Relaxed structures from a DFT study of SiH adsorbed on Rh(211)

They can include metastable forms and reference structures, such as a clean host or a free molecule. Learned potentials proposed many of the starting structures, and made any amorphous part.

A slab (HRh72Si), relaxed in rev-vdW-DF2 with the first 36 atoms held:
74
Lattice="10.4379 0 0 -2.0876 10.227 0 0 0 22.5" pbc="T T F"
Rh 9.394 0.852 6
Rh 7.307 2.557 6
Rh 5.219 4.261 6
Rh 3.131 5.966 6
Rh 1.044 7.67 6
Rh -1.044 9.375 6
Rh 3.479 0 6.778
Rh 1.392 1.704 6.778
Rh -0.696 3.409 6.778
Rh 7.654 5.114 6.778
Rh 5.567 6.818 6.778
Rh 3.479 8.523 6.778
Rh 5.915 0.852 7.556
Rh 3.827 2.557 7.556
Rh 1.74 4.261 7.556
Rh -0.348 5.966 7.556
Rh 8.002 7.67 7.556
Rh 5.915 9.375 7.556
Rh 0 0 8.334
Rh 8.35 1.704 8.334
Rh 6.263 3.409 8.334
Rh 4.175 5.114 8.334
Rh 2.088 6.818 8.334
Rh 0 8.523 8.334
Rh 2.436 0.852 9.112
Rh 0.348 2.557 9.112
Rh 8.698 4.261 9.112
Rh 6.611 5.966 9.112
Rh 4.523 7.67 9.112
Rh 2.436 9.375 9.112
Rh 6.959 0 9.89
Rh 4.871 1.704 9.89
Rh 2.783 3.409 9.89
Rh 0.696 5.114 9.89
Rh -1.392 6.818 9.89
Rh 6.959 8.523 9.89
Rh 9.376 0.843 10.637
Rh 1.038 7.651 10.637
Rh 7.292 2.544 10.655
Rh 5.207 4.247 10.653
Rh 3.122 5.949 10.655
Rh -1.055 9.361 10.65
Rh 1.371 1.675 11.408
Rh 9.723 3.386 11.394
Rh 7.635 5.089 11.403
Rh 5.547 6.795 11.403
Rh 3.461 8.499 11.394
Rh 1.367 10.201 11.408
Rh 5.913 0.849 12.177
Rh 3.825 2.554 12.177
Rh 1.737 4.259 12.177
Rh -0.349 5.971 12.181
Rh 7.997 7.664 12.178
Rh 5.92 9.375 12.181
Rh 10.421 0.041 13.045
Rh 8.345 1.702 13.03
Rh 6.261 3.408 13.041
Rh 4.175 5.112 13.041
Rh 2.086 6.812 13.03
Rh 0.044 8.514 13.045
Rh 2.436 0.853 13.748
Rh 0.339 2.577 13.705
Rh 8.687 4.231 13.694
Rh 6.604 5.957 13.704
Rh 4.496 7.653 13.694
Rh 2.457 9.37 13.705
Rh 4.848 1.666 14.415
Rh 2.751 3.379 14.415
Rh 0.657 5.077 14.418
Rh 9.015 6.772 14.439
Rh 6.919 8.483 14.439
Rh 4.843 10.182 14.418
Si -1.231 9.146 14.955
H -0.818 9.651 16.313

A slab (HRh72Si), relaxed in rev-vdW-DF2 with the first 36 atoms held:
74
Lattice="10.4379 0 0 -2.0876 10.227 0 0 0 22.5" pbc="T T F"
Rh 9.394 0.852 6
Rh 7.307 2.557 6
Rh 5.219 4.261 6
Rh 3.131 5.966 6
Rh 1.044 7.67 6
Rh -1.044 9.375 6
Rh 3.479 0 6.778
Rh 1.392 1.704 6.778
Rh -0.696 3.409 6.778
Rh 7.654 5.114 6.778
Rh 5.567 6.818 6.778
Rh 3.479 8.523 6.778
Rh 5.915 0.852 7.556
Rh 3.827 2.557 7.556
Rh 1.74 4.261 7.556
Rh -0.348 5.966 7.556
Rh 8.002 7.67 7.556
Rh 5.915 9.375 7.556
Rh 0 0 8.334
Rh 8.35 1.704 8.334
Rh 6.263 3.409 8.334
Rh 4.175 5.114 8.334
Rh 2.088 6.818 8.334
Rh 0 8.523 8.334
Rh 2.436 0.852 9.112
Rh 0.348 2.557 9.112
Rh 8.698 4.261 9.112
Rh 6.611 5.966 9.112
Rh 4.523 7.67 9.112
Rh 2.436 9.375 9.112
Rh 6.959 0 9.89
Rh 4.871 1.704 9.89
Rh 2.783 3.409 9.89
Rh 0.696 5.114 9.89
Rh -1.392 6.818 9.89
Rh 6.959 8.523 9.89
Rh 9.384 0.84 10.641
Rh 7.282 2.553 10.62
Rh -1.043 9.35 10.62
Rh 5.202 4.252 10.654
Rh 3.122 5.955 10.655
Rh 1.038 7.652 10.654
Rh 1.365 1.684 11.413
Rh 9.728 3.378 11.413
Rh 7.637 5.091 11.398
Rh 5.547 6.796 11.405
Rh 3.462 8.499 11.405
Rh 1.373 10.206 11.398
Rh 5.92 0.852 12.184
Rh 3.822 2.56 12.179
Rh 1.72 4.237 12.197
Rh -0.344 5.961 12.179
Rh 8.001 7.675 12.184
Rh 5.91 9.369 12.186
Rh 8.315 1.751 12.986
Rh 6.255 3.42 13.028
Rh 4.168 5.114 13.045
Rh 2.089 6.811 13.045
Rh 0.012 8.517 13.028
Rh -2.035 10.201 12.986
Rh 2.463 0.847 13.702
Rh 8.688 4.287 13.702
Rh 6.598 5.957 13.695
Rh 4.525 7.673 13.715
Rh 2.43 9.361 13.695
Rh 0.308 2.507 13.9
Rh 4.847 1.668 14.419
Rh 2.766 3.365 14.427
Rh 0.656 5.088 14.427
Rh 9.015 6.787 14.419
Rh 6.941 0.008 14.466
Rh 6.97 8.507 14.466
Si 9.252 0.678 14.864
H -0.103 2.005 15.462
